Relaxed surfaces of Fe8SnSe18 (P21/c)

Miller indices refer to the conventional cell with roughly a = 26.9 Å, b = 5.8 Å, c = 6.0 Å, beta = 93.0°. A slab's termination, or an adsorbate's site, needn't be the most stable one. Unless it was free, the lattice is the bulk crystal's, which may come from another functional.

A (11-1) slab (48 Fe, 108 Se and 6 Sn atoms), relaxed in r2SCAN+rVV10 with the first 64 atoms held:
162
Lattice="8.2874 0 0 3.8156 27.2594 0 0 0 27.5759" pbc="T T F"
Se 2.276 11.205 11.328
Se 8.359 9.997 11.448
Se 8.2 22.847 11.461
Se 6.786 26.979 11.629
Sn 2.045 14.191 11.736
Sn 6.188 14.191 11.736
Se 5.59 1.402 11.843
Se 4.177 5.534 12.011
Se 4.018 18.384 12.024
Se 10.101 17.176 12.145
Se 6.799 7.218 12.229
Fe 3.512 20.691 12.283
Fe 7.657 20.69 12.281
Se 5.387 11.349 12.385
Se 5.227 24.206 12.417
Se 11.298 22.993 12.532
Fe 4.721 26.507 12.667
Fe 8.865 26.507 12.666
Se 2.617 2.761 12.8
Se 0.4 1.549 12.915
Fe 2.111 5.061 13.049
Fe 6.254 5.061 13.049
Se 7.106 18.532 13.105
Se 3.825 8.573 13.184
Se 8.151 13.084 13.151
Se 1.609 7.365 13.3
Se 9.736 20.222 13.318
Fe 3.316 10.874 13.413
Fe 7.442 10.876 13.431
Se 8.324 24.352 13.49
Se 10.944 26.035 13.703
Se 3.361 13.175 13.813
Se 5.009 15.767 13.763
Se 5.714 2.907 13.872
Se 8.334 4.59 14.086
Fe 9.215 18.066 14.145
Fe 5.054 18.068 14.163
Se 6.921 8.72 14.258
Se 6.761 21.577 14.276
Se 8.506 15.858 14.425
Se 4.545 20.369 14.391
Se 9.551 10.41 14.471
Fe 6.259 23.881 14.527
Fe 10.403 23.881 14.527
Se 4.154 0.134 14.661
Se 5.753 26.181 14.776
Fe 3.649 2.435 14.909
Fe 7.792 2.435 14.909
Se 5.36 5.949 15.044
Se 3.143 4.736 15.158
Se 2.983 17.593 15.191
Fe 4.858 8.251 15.293
Fe 9 8.252 15.295
Se 9.858 21.724 15.347
Se 6.556 11.766 15.431
Se 4.352 10.558 15.552
Se 4.193 23.408 15.564
Se 7.251 0.281 15.733
Sn 2.181 14.751 15.84
Sn 6.325 14.751 15.84
Se 1.584 1.963 15.946
Se 8.458 6.095 16.115
Se 8.298 18.945 16.128
Se 6.094 17.737 16.248
Se 9.662 20.488 7.284
Sn 9.483 13.003 7.528
Se 11.02 26.079 7.66
Se 3.722 11.927 7.79
Se 8.038 17.833 7.85
Se 5.784 17.012 7.858
Se 8.436 4.603 8.042
Sn 5.494 13.9 8.024
Se 9.355 10.357 8.191
Fe 7.691 20.189 8.339
Se 9.211 23.608 8.288
Fe 3.263 20.124 8.374
Se 7.053 22.452 8.377
Se 6.652 2.112 8.64
Fe 8.885 25.938 8.716
Se 4.506 0.965 8.758
Se 2.825 17.929 8.855
Fe 4.503 25.537 8.875
Se 7.801 7.902 8.998
Fe 6.318 4.442 9.109
Se 5.705 6.703 9.195
Se 5.476 19.721 9.179
Se 3.973 23.396 9.223
Fe 1.924 4.088 9.265
Fe 3.099 10.318 9.45
Fe 7.376 10.152 9.457
Se 7.269 12.514 9.493
Se 9.171 15.173 9.542
Se 6.721 25.53 9.543
Se 1.382 1.959 9.606
Se 4.139 4.052 9.939
Fe 4.928 17.501 9.988
Se 2.657 8.2 10.15
Fe 9.053 17.494 10.063
Se 4.281 15.199 10.188
Se 5.257 9.841 10.322
Se 10.738 20.983 10.251
Se 8.558 19.752 10.353
Fe 6.06 23.402 10.354
Fe 10.227 23.273 10.455
Se 11.967 26.729 10.623
Fe 3.458 1.94 10.738
Se 9.772 25.553 10.744
Fe 7.636 1.815 10.83
Se 1.119 5.325 10.983
Se 6.994 17.001 11.041
Se 7.197 4.104 11.132
Fe 4.719 7.674 11.172
Fe 8.875 7.711 11.158
Se 5.582 21.19 11.24
Se 2.787 7.752 16.34
Fe 3.641 21.302 16.364
Se 9.79 11.896 16.485
Fe 7.857 21.185 16.472
Se 9.49 24.814 16.457
Se 7.26 23.533 16.604
Se 6.857 3.398 16.831
Fe 4.878 27.085 16.778
Fe 9.005 27.083 16.769
Se 4.651 2.187 16.969
Fe 6.414 5.689 17.13
Fe 2.301 5.541 17.226
Se 8.099 9.254 17.199
Se 3.077 19.239 17.217
Se 5.905 8.064 17.332
Se 4.119 13.86 17.412
Fe 7.744 11.595 17.453
Se 5.712 20.84 17.548
Fe 3.548 11.347 17.614
Se 4.304 24.924 17.644
Se 7.918 13.984 17.775
Se 6.932 26.673 17.861
Se 1.622 3.432 18.029
Fe 5.209 18.624 18.121
Fe 9.154 18.971 18.181
Se 4.383 5.537 18.346
Se 2.863 9.248 18.386
Se 11.05 22.256 18.391
Fe 6.518 24.547 18.447
Fe 10.393 24.524 18.467
Se 8.868 21.187 18.63
Fe 3.838 3.411 18.694
Se 5.72 11.444 18.668
Se 8.339 0.752 18.787
Fe 7.733 3.032 18.854
Se 10.024 26.843 18.94
Fe 5.082 9.331 19.034
Se 1.254 6.534 19.208
Fe 8.941 8.827 19.226
Se 7.176 18.363 19.234
Se 7.403 5.37 19.317
Se 10.079 17.318 19.396
Se 4.138 17.182 19.476
Se 8.414 24.176 19.544
Se 8.718 11.196 19.682
Se 2.665 11.995 19.717
Se 5.615 2.893 19.914
Se 6.848 8.741 20.257

A (11-1) slab (48 Fe, 108 Se and 6 Sn atoms), relaxed in r2SCAN+rVV10 with the first 64 atoms held:
162
Lattice="8.2874 0 0 3.8156 27.2594 0 0 0 27.5759" pbc="T T F"
Se 2.276 11.205 11.328
Se 8.359 9.997 11.448
Se 8.2 22.847 11.461
Se 6.786 26.979 11.629
Sn 2.045 14.191 11.736
Sn 6.188 14.191 11.736
Se 5.59 1.402 11.843
Se 4.177 5.534 12.011
Se 4.018 18.384 12.024
Se 10.101 17.176 12.145
Se 6.799 7.218 12.229
Fe 3.512 20.691 12.283
Fe 7.657 20.69 12.281
Se 5.387 11.349 12.385
Se 5.227 24.206 12.417
Se 11.298 22.993 12.532
Fe 4.721 26.507 12.667
Fe 8.865 26.507 12.666
Se 2.617 2.761 12.8
Se 0.4 1.549 12.915
Fe 2.111 5.061 13.049
Fe 6.254 5.061 13.049
Se 7.106 18.532 13.105
Se 3.825 8.573 13.184
Se 8.151 13.084 13.151
Se 1.609 7.365 13.3
Se 9.736 20.222 13.318
Fe 3.316 10.874 13.413
Fe 7.442 10.876 13.431
Se 8.324 24.352 13.49
Se 10.944 26.035 13.703
Se 3.361 13.175 13.813
Se 5.009 15.767 13.763
Se 5.714 2.907 13.872
Se 8.334 4.59 14.086
Fe 9.215 18.066 14.145
Fe 5.054 18.068 14.163
Se 6.921 8.72 14.258
Se 6.761 21.577 14.276
Se 8.506 15.858 14.425
Se 4.545 20.369 14.391
Se 9.551 10.41 14.471
Fe 6.259 23.881 14.527
Fe 10.403 23.881 14.527
Se 4.154 0.134 14.661
Se 5.753 26.181 14.776
Fe 3.649 2.435 14.909
Fe 7.792 2.435 14.909
Se 5.36 5.949 15.044
Se 3.143 4.736 15.158
Se 2.983 17.593 15.191
Fe 4.858 8.251 15.293
Fe 9 8.252 15.295
Se 9.858 21.724 15.347
Se 6.556 11.766 15.431
Se 4.352 10.558 15.552
Se 4.193 23.408 15.564
Se 7.251 0.281 15.733
Sn 2.181 14.751 15.84
Sn 6.325 14.751 15.84
Se 1.584 1.963 15.946
Se 8.458 6.095 16.115
Se 8.298 18.945 16.128
Se 6.094 17.737 16.248
Se 9.666 20.497 7.277
Sn 9.429 13.009 7.547
Se 11.012 26.088 7.659
Se 8.034 17.846 7.845
Se 3.68 12.005 7.867
Se 5.774 17.04 7.851
Se 8.422 4.607 8.043
Sn 5.525 13.916 7.991
Se 9.357 10.338 8.186
Fe 7.685 20.188 8.338
Se 9.215 23.607 8.286
Fe 3.261 20.108 8.378
Se 7.056 22.453 8.379
Se 6.646 2.111 8.637
Fe 8.887 25.935 8.721
Se 4.503 0.961 8.761
Se 2.819 17.927 8.868
Fe 4.501 25.559 8.868
Se 7.798 7.887 8.99
Fe 6.313 4.437 9.114
Se 5.698 6.698 9.195
Se 5.475 19.724 9.176
Se 3.977 23.417 9.223
Fe 1.918 4.102 9.259
Fe 3.094 10.315 9.448
Fe 7.383 10.135 9.462
Se 7.27 12.489 9.488
Se 6.721 25.53 9.538
Se 1.382 1.974 9.616
Se 9.135 15.178 9.558
Se 4.136 4.051 9.937
Fe 4.928 17.505 9.991
Se 2.656 8.179 10.134
Fe 9.05 17.489 10.061
Se 4.292 15.201 10.17
Se 10.741 20.986 10.249
Se 5.253 9.834 10.323
Se 8.556 19.755 10.35
Fe 6.063 23.399 10.361
Fe 10.226 23.277 10.455
Se 11.969 26.732 10.621
Fe 3.458 1.935 10.743
Se 9.772 25.555 10.745
Fe 7.634 1.819 10.829
Se 1.117 5.329 10.983
Se 6.988 17.009 11.045
Se 7.195 4.106 11.134
Fe 4.718 7.672 11.178
Fe 8.868 7.712 11.159
Se 5.582 21.192 11.238
Se 2.787 7.752 16.338
Fe 3.642 21.3 16.364
Se 9.79 11.895 16.484
Fe 7.859 21.188 16.48
Se 9.49 24.816 16.454
Se 7.265 23.544 16.604
Se 6.858 3.399 16.829
Fe 4.877 27.084 16.781
Fe 9.007 27.086 16.768
Se 4.654 2.187 16.969
Fe 6.414 5.688 17.132
Fe 2.3 5.546 17.223
Se 8.099 9.253 17.198
Se 3.077 19.235 17.215
Se 5.904 8.062 17.332
Se 4.121 13.863 17.414
Fe 7.744 11.595 17.454
Se 5.709 20.847 17.547
Fe 3.549 11.348 17.617
Se 4.3 24.923 17.643
Se 7.918 13.982 17.776
Se 6.939 26.705 17.87
Se 1.624 3.433 18.031
Fe 5.213 18.641 18.114
Fe 9.165 18.994 18.175
Se 4.382 5.531 18.343
Se 2.864 9.248 18.387
Se 11.041 22.264 18.392
Fe 6.515 24.576 18.437
Fe 10.397 24.531 18.462
Se 8.863 21.194 18.642
Fe 3.842 3.404 18.696
Se 5.719 11.441 18.666
Se 8.335 0.759 18.784
Fe 7.735 3.039 18.852
Se 10.025 26.844 18.944
Fe 5.084 9.33 19.034
Se 1.254 6.54 19.207
Fe 8.943 8.831 19.223
Se 7.177 18.399 19.241
Se 7.404 5.375 19.319
Se 10.081 17.39 19.451
Se 4.143 17.294 19.566
Se 8.4 24.204 19.554
Se 8.721 11.198 19.685
Se 2.661 12.014 19.709
Se 5.62 2.882 19.913
Se 6.849 8.739 20.257
